Relaxed surfaces of PbGa3Te4 (C2/m)

Miller indices refer to the conventional cell with roughly a = 28.7 Å, b = 4.2 Å, c = 8.7 Å, beta = 91.2°. A slab's termination, or an adsorbate's site, needn't be the most stable one. Unless it was free, the lattice is the bulk crystal's, which may come from another functional.

A (001) slab (12 Ga, 4 Pb and 16 Te atoms), relaxed in r2SCAN+rVV10:
32
Lattice="4.1667 0 0 2.0833 14.3326 0 0 0 30.5767" pbc="T T F"
Te 2.083 5.245 7.166
Te 4.167 1.628 7.802
Ga 2.083 3.083 8.639
Pb 4.167 6.844 8.632
Te 4.167 12.677 8.948
Ga 2.083 14.171 9.775
Te 2.083 9.291 10.487
Ga 2.083 3.768 10.946
Ga 4.167 10.906 10.909
Te 4.167 5.412 11.361
Ga 4.167 0.559 12.112
Te 2.083 2.053 12.957
Pb 2.083 7.8 13.24
Ga 4.167 11.617 13.201
Te 2.083 13.055 14.057
Te 4.167 9.448 14.716
Te 2.083 5.468 15.861
Te 4.167 1.861 16.52
Pb 4.167 7.116 17.337
Ga 2.083 3.299 17.375
Te 4.167 12.863 17.62
Ga 4.167 0.024 18.464
Te 2.083 9.504 19.216
Ga 4.167 11.148 19.631
Ga 2.083 4.01 19.668
Te 4.167 5.625 20.09
Ga 4.167 0.745 20.801
Te 2.083 2.239 21.628
Pb 2.083 8.071 21.945
Ga 4.167 11.833 21.937
Te 2.083 13.288 22.775
Te 4.167 9.671 23.41

A (100) slab (6 Ga, 2 Pb and 8 Te atoms), relaxed in r2SCAN+rVV10:
16
Lattice="4.1667 0 0 0 8.6495 0 0 0 27.9743" pbc="T T F"
Pb 0 5.883 7.343
Te 0 8.599 8.739
Te 2.083 4.364 8.85
Ga 2.083 8.134 10.347
Ga 2.083 5.84 11.044
Te 2.083 1.399 12.17
Te 0 4.943 12.453
Ga 0 0.525 13.639
Ga 0 6.836 14.336
Te 0 2.418 15.521
Te 2.083 5.961 15.804
Ga 2.083 1.521 16.93
Ga 2.083 7.876 17.628
Te 2.083 2.997 19.124
Te 0 7.412 19.236
Pb 0 1.478 20.631

A (20-1) slab (12 Ga, 4 Pb and 16 Te atoms), relaxed in r2SCAN+rVV10:
32
Lattice="4.1667 0 0 2.0833 16.573 0 0 0 28.2207" pbc="T T F"
Te 2.083 8.061 7.144
Te 4.167 11.74 7.669
Ga 4.167 9.182 8.359
Te 2.083 15.129 8.468
Pb 2.083 5.388 8.703
Ga 2.083 12.547 9.164
Te 2.083 1.952 9.884
Ga 4.167 15.886 9.962
Ga 4.167 8.614 10.69
Te 4.167 5.944 10.792
Ga 2.083 11.914 11.527
Pb 4.167 2.561 11.993
Te 2.083 9.326 12.205
Ga 4.167 15.243 12.28
Te 4.167 12.715 13.04
Te 2.083 16.388 13.507
Te 2.083 3.72 14.713
Te 4.167 7.393 15.181
Ga 4.167 4.865 15.941
Te 2.083 10.781 16.016
Pb 2.083 0.973 16.228
Ga 2.083 8.193 16.694
Te 4.167 14.164 17.428
Ga 4.167 11.494 17.53
Te 4.167 1.583 18.336
Ga 4.167 4.222 18.259
Ga 2.083 7.561 19.056
Pb 2.083 14.72 19.518
Te 2.083 4.978 19.752
Ga 4.167 10.925 19.862
Te 4.167 8.367 20.552
Te 2.083 12.046 21.077

A (311) slab (24 Ga, 8 Pb and 32 Te atoms), relaxed in r2SCAN+rVV10 with the first 24 atoms held:
64
Lattice="9.6008 0 0 2.4222 15.4473 0 0 0 28.1514" pbc="T T F"
Te 2.03 11.132 12.174
Te 9.826 7.482 12.26
Te 8.973 14.747 12.25
Te 4.23 14.782 12.294
Te 3.542 3.492 12.376
Te 8.399 3.527 12.419
Te 7.546 10.792 12.409
Te 5.742 7.142 12.495
Ga 3.75 12.515 13.625
Ga 1.923 8.931 13.726
Ga 9.726 5.324 13.832
Pb 4.274 0.334 13.977
Pb 8.867 1.09 14.174
Ga 5.838 11.547 14.319
Ga 4.04 7.941 14.426
Ga 2.212 4.357 14.526
Te 8.018 6.079 15.742
Te 9.822 9.73 15.656
Te 7.164 13.345 15.732
Te 2.421 13.38 15.776
Te 1.733 2.089 15.858
Te 6.591 2.124 15.901
Te 5.738 9.39 15.891
Te 3.933 5.739 15.977
Pb 3.582 4.762 7.054
Ga 6.438 11.255 7.636
Ga 4.376 7.429 7.727
Te 8.132 1.144 8.35
Te 6.699 8.624 8.545
Ga 8.751 14.865 8.487
Te 4.046 12.425 8.637
Te 3.954 0.519 8.658
Te 1.002 4.946 8.674
Te 8.917 12.293 8.702
Te 2.262 8.834 8.793
Te 5.67 4.955 9.158
Ga 5.542 13.933 10.172
Ga 3.727 10.39 10.318
Ga 1.962 6.71 10.382
Pb 6.093 2.026 10.488
Pb 1.09 2.536 10.583
Ga 5.784 9.345 10.982
Ga 7.578 12.952 10.955
Ga 4.048 5.742 11.069
Ga 1.915 11.129 17.083
Ga 7.986 3.919 17.196
Ga 9.78 7.526 17.169
Pb 4.873 14.336 17.568
Pb 9.471 14.846 17.664
Ga 2.236 6.481 17.834
Ga 4.001 10.162 17.769
Ga 10.022 2.938 17.979
Te 9.894 11.916 18.993
Te 6.647 4.579 19.449
Te 3.701 8.038 19.359
Te 9.187 0.905 19.494
Te 1.917 4.447 19.514
Te 4.961 11.925 19.478
Te 8.865 8.247 19.606
Ga 6.813 2.007 19.665
Te 5.01 0.28 19.802
Ga 1.587 9.442 20.424
Ga 9.126 5.617 20.516
Pb 2.381 12.11 21.098

A (201) slab (12 Ga, 4 Pb and 16 Te atoms), relaxed in r2SCAN+rVV10:
32
Lattice="4.1667 0 0 2.0833 16.906 0 0 0 33.4103" pbc="T T F"
Te 2.083 11.404 7.353
Pb 4.167 13.489 7.819
Te 4.167 8.599 9.745
Ga 2.083 10.285 9.748
Te 4.167 13.726 10.851
Ga 2.083 12.116 11.302
Ga 4.167 8.087 12.37
Te 2.083 6.376 12.471
Te 2.083 11.64 13.893
Ga 4.167 9.94 13.962
Te 2.083 16.157 14.322
Pb 2.083 1.393 14.707
Ga 2.083 5.997 15.089
Te 4.167 4.408 15.639
Te 4.167 9.462 16.581
Ga 2.083 7.8 16.667
Ga 2.083 15.151 16.743
Te 4.167 13.489 16.83
Te 2.083 1.637 17.771
Ga 4.167 0.048 18.321
Pb 4.167 4.652 18.703
Te 2.083 6.794 19.089
Ga 4.167 13.011 19.449
Te 2.083 11.311 19.517
Te 2.083 16.575 20.939
Ga 4.167 14.864 21.041
Ga 2.083 10.835 22.108
Te 4.167 9.225 22.559
Ga 2.083 12.666 23.662
Te 4.167 14.351 23.665
Pb 4.167 9.462 25.591
Te 2.083 11.546 26.058

A (10-1) slab (18 Ga, 6 Pb and 24 Te atoms), relaxed in r2SCAN+rVV10:
48
Lattice="4.1667 0 0 0 29.7551 0 0 0 27.8021" pbc="T T F"
Te 0 2.333 7.12
Te 2.083 28.626 7.251
Te 2.083 5.976 7.577
Te 0 24.936 7.673
Ga 2.083 3.474 8.344
Ga 0 0.04 8.482
Ga 2.083 26.33 8.563
Pb 0 7.071 9.446
Pb 0 22.759 9.863
Ga 2.083 3.442 10.749
Ga 0 0.042 10.93
Ga 2.083 26.382 10.961
Te 2.083 16.024 11.32
Te 0 12.544 11.443
Te 0 4.895 11.625
Te 2.083 23.829 11.746
Te 0 19.676 11.815
Te 2.083 8.873 11.946
Te 2.083 1.221 12.18
Te 0 27.462 12.243
Ga 0 17.147 12.569
Ga 2.083 13.722 12.677
Ga 0 10.293 12.831
Pb 2.083 20.809 13.698
Pb 2.083 6.619 14.104
Ga 0 17.135 14.971
Ga 2.083 13.706 15.125
Ga 0 10.281 15.233
Te 2.083 26.207 15.622
Te 0 29.722 15.559
Te 2.083 18.555 15.856
Te 0 7.752 15.987
Te 2.083 3.599 16.056
Te 0 22.533 16.177
Te 0 14.884 16.359
Te 2.083 11.404 16.482
Ga 2.083 1.046 16.841
Ga 0 27.386 16.873
Ga 2.083 23.986 17.053
Pb 0 4.669 17.939
Pb 0 20.357 18.356
Ga 2.083 1.098 19.24
Ga 0 27.388 19.32
Ga 2.083 23.954 19.458
Te 0 2.492 20.129
Te 2.083 21.452 20.225
Te 2.083 28.557 20.552
Te 0 25.095 20.682

A (40-1) slab (12 Ga, 4 Pb and 16 Te atoms), relaxed in r2SCAN+rVV10:
32
Lattice="4.1667 0 0 2.0833 22.2157 0 0 0 28.7812" pbc="T T F"
Te 2.087 12.921 7.26
Pb 2.088 9.924 7.826
Ga 4.171 13.567 8.8
Te 4.169 16.207 9.049
Te 4.171 9.665 9.949
Ga 2.085 16.427 10.741
Ga 4.171 12.18 10.752
Te 2.083 19.091 11.049
Te 2.088 12.347 12.407
Te 2.082 6.208 12.533
Ga 2.087 14.994 12.72
Ga 4.167 19.183 12.729
Pb 2.084 3.159 12.989
Te 4.166 21.675 13.661
Ga 4.166 6.802 14.089
Te 4.163 9.426 14.367
Te 4.171 15.175 14.415
Ga 4.168 17.8 14.692
Te 4.168 2.927 15.121
Pb 2.082 21.443 15.793
Ga 4.167 5.418 16.053
Ga 2.08 9.608 16.061
Te 2.085 18.394 16.248
Te 2.078 12.255 16.374
Te 2.084 5.511 17.732
Ga 2.081 8.174 18.04
Ga 4.162 12.421 18.029
Te 4.163 14.937 18.832
Te 4.164 8.395 19.732
Ga 4.163 11.035 19.981
Pb 2.079 14.678 20.955
Te 2.079 11.681 21.521

A (112) slab (24 Ga, 8 Pb and 32 Te atoms), relaxed in r2SCAN+rVV10 with the first 26 atoms held:
64
Lattice="12.0108 0 0 1.2135 14.4323 0 0 0 25.9459" pbc="T T F"
Pb 12.147 6.445 10.706
Te 11.468 11.7 10.679
Ga 5.397 12.934 10.764
Ga 3.214 9.576 11.155
Te 9.605 7.985 11.338
Te 7.404 3.938 11.629
Ga 1.784 2.348 11.812
Ga 12.825 13.422 12.203
Te 5.541 0.223 12.288
Pb 4.862 5.478 12.261
Ga 10.665 10.043 12.614
Te 4.59 11.229 12.689
Te 2.108 7.763 12.778
Te 12.01 3.802 13.168
Te 9.529 0.336 13.257
Ga 3.453 1.522 13.332
Pb 9.256 6.087 13.685
Te 8.577 11.342 13.658
Ga 2.507 12.575 13.743
Ga 12.334 9.217 14.134
Te 6.714 7.627 14.317
Te 4.513 3.58 14.608
Ga 10.904 1.989 14.791
Pb 1.971 5.12 15.24
Ga 9.934 13.064 15.182
Te 3.864 14.297 15.267
Te 6.204 4.186 7.216
Te 3.594 0.808 7.383
Ga 5.182 10.157 7.501
Ga 7.227 13.766 7.568
Te 2.688 11.869 7.768
Ga 8.372 2.975 8.036
Pb 3.32 6.705 8.04
Te 10.31 4.544 8.185
Te 0.759 8.221 8.316
Ga 4.683 2.695 8.822
Te 8.131 0.599 8.992
Te 7.065 11.621 9.233
Pb 7.819 5.954 9.312
Ga 3.653 13.761 9.308
Ga 1.574 10.394 9.616
Te 5.072 8.198 9.886
Te 2.904 4.212 10.107
Te 0.361 0.731 10.273
Ga 6.249 1.886 10.43
Ga 7.869 9.679 15.516
Te 1.747 10.834 15.673
Te 11.215 7.353 15.839
Te 9.047 3.367 16.06
Ga 0.533 1.171 16.33
Pb 6.299 5.612 16.634
Ga 11.678 12.236 16.638
Te 8.266 14.377 16.713
Te 5.988 10.966 16.954
Ga 9.435 8.87 17.124
Te 1.348 3.344 17.63
Te 3.809 7.021 17.761
Pb 10.798 4.86 17.906
Ga 5.747 8.59 17.91
Te 12.644 14.128 18.177
Ga 8.937 1.408 18.445
Ga 8.105 12.231 18.378
Te 10.525 10.757 18.562
Te 7.914 7.379 18.73

A (31-1) slab (24 Ga, 8 Pb and 32 Te atoms), relaxed in r2SCAN+rVV10 with the first 24 atoms held:
64
Lattice="9.6008 0 0 -3.0027 15.345 0 0 0 27.8874" pbc="T T F"
Te 2.375 6.067 11.815
Te 7.232 6.122 11.823
Ga 1.048 3.788 12.004
Pb 4.692 8.688 12.006
Pb 0.098 8 12.376
Ga 3.741 12.9 12.378
Te 2.415 10.621 12.567
Te 7.158 10.566 12.559
Te 2.034 14.753 13.263
Ga 6.734 1.468 13.35
Ga 5.829 12.664 13.546
Te -2.051 14.664 13.667
Te 5.032 3.367 14.221
Ga 6.753 5.368 14.342
Ga 8.851 1.219 14.537
Te 0.948 3.278 14.624
Te 0.566 7.41 15.32
Te 5.424 7.466 15.329
Ga -0.76 5.132 15.509
Pb 2.883 10.031 15.511
Pb -1.71 9.344 15.882
Ga 1.933 14.243 15.883
Te 5.35 11.909 16.064
Te 0.607 11.965 16.072
Te 4.489 0.469 6.926
Ga 3.458 2.785 7.407
Te 0 0.356 7.477
Te 4.586 4.976 7.804
Ga -0.573 14.856 8.064
Ga 1.255 2.589 8.299
Te -0.346 4.621 8.353
Ga 5.664 11.604 8.645
Pb 2.157 6.59 8.806
Pb 7.001 7.352 8.819
Te 4.583 9.165 8.992
Te -0.353 9.264 9.126
Te 3.809 13.311 9.737
Ga 5.501 15.306 9.939
Ga -1.876 11.226 9.97
Te -0.223 13.389 10.164
Te 2.492 1.979 10.74
Te 6.866 1.976 10.674
Ga 8.559 4.013 10.846
Ga -2.016 15.165 11.123
Ga 4.997 2.867 16.764
Ga 4.023 14.018 17.041
Te 3.492 0.708 17.148
Te 8.719 0.711 17.213
Te 3.205 4.643 17.723
Ga 7.081 2.726 17.949
Ga 4.857 6.806 17.918
Te -0.828 4.72 18.15
Te 3.335 8.767 18.762
Te -1.601 8.866 18.895
Pb 5.581 10.68 19.068
Pb 0.824 11.441 19.081
Ga 6.918 6.428 19.242
Te 3.327 13.41 19.535
Ga 4.729 0.098 19.589
Ga 3.554 3.175 19.823
Te -1.605 13.055 20.084
Te 5.984 2.33 20.41
Ga -0.476 15.246 20.481
Te 1.495 2.217 20.961

A (31-1) slab (36 Ga, 12 Pb and 48 Te atoms), relaxed in r2SCAN+rVV10 with the first 24 atoms held:
96
Lattice="9.6008 0 0 -3.0027 15.345 0 0 0 34.898" pbc="T T F"
Te 0.566 7.41 15.32
Te 5.424 7.466 15.329
Ga -0.76 5.132 15.509
Pb 2.883 10.031 15.511
Pb -1.71 9.344 15.882
Ga 1.933 14.243 15.883
Te 5.35 11.909 16.064
Te 0.607 11.965 16.072
Te 3.228 0.752 16.769
Ga 4.926 2.811 16.855
Ga 4.021 14.007 17.051
Te 8.744 0.662 17.172
Te 3.224 4.711 17.726
Ga 4.945 6.711 17.847
Ga 7.043 2.562 18.043
Te -0.861 4.621 18.129
Te -1.242 8.753 18.826
Te 3.616 8.809 18.834
Ga 7.033 6.475 19.015
Pb 1.075 11.374 19.016
Ga 3.128 0.241 19.389
Pb 6.082 10.687 19.387
Te -1.201 13.308 19.578
Te 3.542 13.252 19.569
Te 4.604 0.451 7.083
Ga 3.531 2.76 7.499
Te 0.147 0.284 7.643
Te 4.61 5.004 7.631
Ga -0.43 14.826 8.256
Te -0.281 4.546 8.371
Ga 1.359 2.536 8.468
Pb 2.178 6.575 8.693
Ga 5.732 11.569 8.677
Pb 7.045 7.287 8.799
Te 4.648 9.111 9.003
Te -0.297 9.245 9.102
Te 3.885 13.287 9.726
Ga -1.797 11.212 9.992
Ga 5.621 15.237 10.08
Te -0.147 13.347 10.354
Te 6.944 1.937 10.662
Te 2.478 1.969 10.929
Ga 8.581 4.019 10.864
Ga -1.944 15.1 11.386
Te 2.462 6.056 11.678
Te 7.243 6.14 11.789
Pb 4.8 8.668 12.021
Ga 1.023 3.87 12.108
Pb 0.17 8.05 12.234
Ga 3.772 12.887 12.356
Te 2.484 10.586 12.542
Te 7.214 10.584 12.586
Ga 6.798 1.451 13.309
Te 2.078 14.755 13.263
Ga 5.858 12.655 13.562
Te -1.979 14.599 13.954
Te 5.064 3.329 14.188
Ga 6.734 5.365 14.361
Ga 8.888 1.223 14.558
Te 0.986 3.292 14.688
Te 1.381 2.081 20.21
Ga 3.08 4.15 20.34
Ga 5.235 0.008 20.537
Te 6.904 2.044 20.71
Te 1.344 6.119 20.944
Ga 3.108 8.063 21.336
Ga 5.17 3.922 21.589
Te 6.887 5.963 21.635
Te 1.752 10.134 22.312
Te 6.482 10.132 22.356
Ga 5.193 7.831 22.542
Pb -0.805 12.668 22.664
Ga 1.345 1.503 22.79
Pb 4.166 12.05 22.877
Te 1.723 14.578 23.109
Te 6.504 14.662 23.22
Ga 1.309 5.618 23.512
Ga 3.388 1.354 24.034
Te -0.111 3.404 23.969
Te 5.025 3.436 24.236
Te -0.488 7.371 24.544
Ga 3.345 5.481 24.818
Ga 1.162 9.506 24.906
Te 5.08 7.431 25.172
Te -0.338 11.473 25.796
Te 4.318 11.607 25.895
Pb 1.921 13.431 26.099
Ga 3.234 9.149 26.221
Pb 6.788 14.143 26.205
Ga 1.009 2.837 26.43
Te 2.648 0.827 26.527
Ga -0.206 5.892 26.642
Te 7.358 0.369 27.267
Te 2.221 5.089 27.255
Ga 8.438 2.613 27.399
Te 7.364 4.922 27.815

A (51-1) slab (24 Ga, 8 Pb and 32 Te atoms), relaxed in r2SCAN+rVV10 with the first 32 atoms held:
64
Lattice="9.6008 0 0 4.7898 17.0524 0 0 0 25.3898" pbc="T T F"
Ga 3.741 13.023 10.364
Ga 8.542 0 10.511
Ga 8.562 4.02 10.68
Te 11.635 15.019 10.85
Pb 4.692 8.825 10.866
Te 6.841 2.038 10.973
Te 7.158 10.776 11.021
Te 12.016 10.832 11.018
Te 2.375 6.22 11.218
Te 7.232 6.276 11.215
Te 7.55 15.015 11.263
Te 2.756 2.033 11.386
Pb 9.699 8.228 11.37
Ga 5.829 13.032 11.555
Ga 1.058 0 11.724
Ga 10.649 4.029 11.871
Ga 11.534 15.058 13.519
Ga 6.734 2.035 13.666
Ga 6.753 6.055 13.834
Te 5.036 0.002 14.004
Pb 12.484 10.86 14.02
Te 5.032 4.073 14.127
Te 5.35 12.811 14.175
Te 10.208 12.867 14.172
Te 5.424 8.311 14.369
Te 10.167 8.255 14.372
Te 5.742 17.05 14.417
Te 10.549 4.069 14.54
Pb 7.891 10.263 14.524
Ga 13.622 15.067 14.71
Ga 8.851 2.035 14.879
Ga 8.841 6.064 15.025
Te 4.069 12.943 7.687
Te 4.528 8.688 7.785
Te 13.654 17.002 7.823
Te 4.449 4.182 7.946
Ga 5.819 10.948 7.854
Ga 5.775 14.971 7.929
Pb 6.878 6.762 8.018
Te 9.208 8.658 7.967
Te 9.646 12.982 8.037
Te 9.559 17.027 7.982
Ga 1.015 1.923 8.103
Te 9.213 4.138 8.079
Pb 2.128 6.046 8.2
Ga 8.154 10.968 8.431
Ga 8.122 14.989 8.579
Ga 3.357 1.992 8.679
Ga 4.436 0.043 16.711
Ga 4.46 4.099 16.811
Ga 4.428 8.119 16.959
Pb 10.454 13.042 17.19
Ga 6.778 0.112 17.286
Te 12.97 14.949 17.311
Te 3.023 2.061 17.408
Te 2.937 6.106 17.353
Te 3.375 10.43 17.423
Pb 5.704 12.326 17.372
Te 8.133 14.905 17.444
Ga 6.807 4.116 17.46
Ga 6.763 8.14 17.536
Te 8.529 2.086 17.567
Te 8.055 10.4 17.605
Te 8.513 6.144 17.703

A (510) slab (24 Ga, 8 Pb and 32 Te atoms), relaxed in r2SCAN+rVV10 with the first 28 atoms held:
64
Lattice="8.6495 0 0 -0.3222 17.7152 0 0 0 27.2436" pbc="T T F"
Pb 6.211 2.433 11.322
Te 6.267 13.039 11.305
Ga 8.477 6.216 11.496
Te 7.706 17.038 11.637
Ga 0.853 10.099 11.743
Ga 6.16 6.732 11.871
Ga 1.845 13.998 12.002
Ga 7.153 10.631 12.13
Te 0.3 3.692 12.237
Ga 8.177 14.515 12.378
Pb 2.116 0.582 12.551
Te 1.738 7.691 12.569
Te 2.737 11.63 12.856
Te 3.317 15.774 13.293
Te 4.688 2.506 13.95
Te 5.268 6.65 14.388
Te 6.267 10.589 14.675
Pb 5.889 17.698 14.692
Ga 8.477 3.765 14.866
Te 7.706 14.588 15.007
Ga 0.853 7.649 15.114
Ga 6.16 4.282 15.241
Ga 1.845 11.548 15.372
Ga 7.153 8.181 15.5
Te 0.3 1.242 15.607
Ga 8.177 12.064 15.748
Te 1.738 5.241 15.939
Pb 1.794 15.847 15.922
Te 4.324 7.503 7.102
Te 5.022 11.713 7.414
Te 5.961 15.599 7.846
Pb 5.969 5.168 7.86
Ga 5.713 9.352 8.098
Te 7.795 1.905 8.273
Ga 8.013 8.824 8.543
Ga 6.712 13.245 8.589
Te 0.05 6.306 8.815
Ga 0.42 12.641 8.835
Ga 7.732 17.111 8.853
Te 1.525 10.231 9.132
Ga 1.4 16.532 9.156
Pb 1.621 3.135 9.309
Te 2.541 14.154 9.411
Te 3.417 0.717 9.741
Te 4.688 4.954 10.59
Te 5.389 9.084 10.915
Te 2.616 9.196 16.329
Te 3.317 13.326 16.653
Te 4.588 17.563 17.503
Te 5.464 4.126 17.833
Pb 6.384 15.145 17.935
Ga 6.605 1.748 18.087
Te 6.48 8.049 18.112
Ga 0.273 1.169 18.391
Ga 7.586 5.639 18.409
Te 7.955 11.974 18.429
Ga 1.293 5.035 18.655
Ga -0.008 9.456 18.701
Te 0.21 16.375 18.97
Ga 2.292 8.928 19.145
Te 2.044 2.681 19.398
Pb 2.036 13.112 19.383
Te 2.983 6.567 19.83
Te 3.681 10.777 20.142
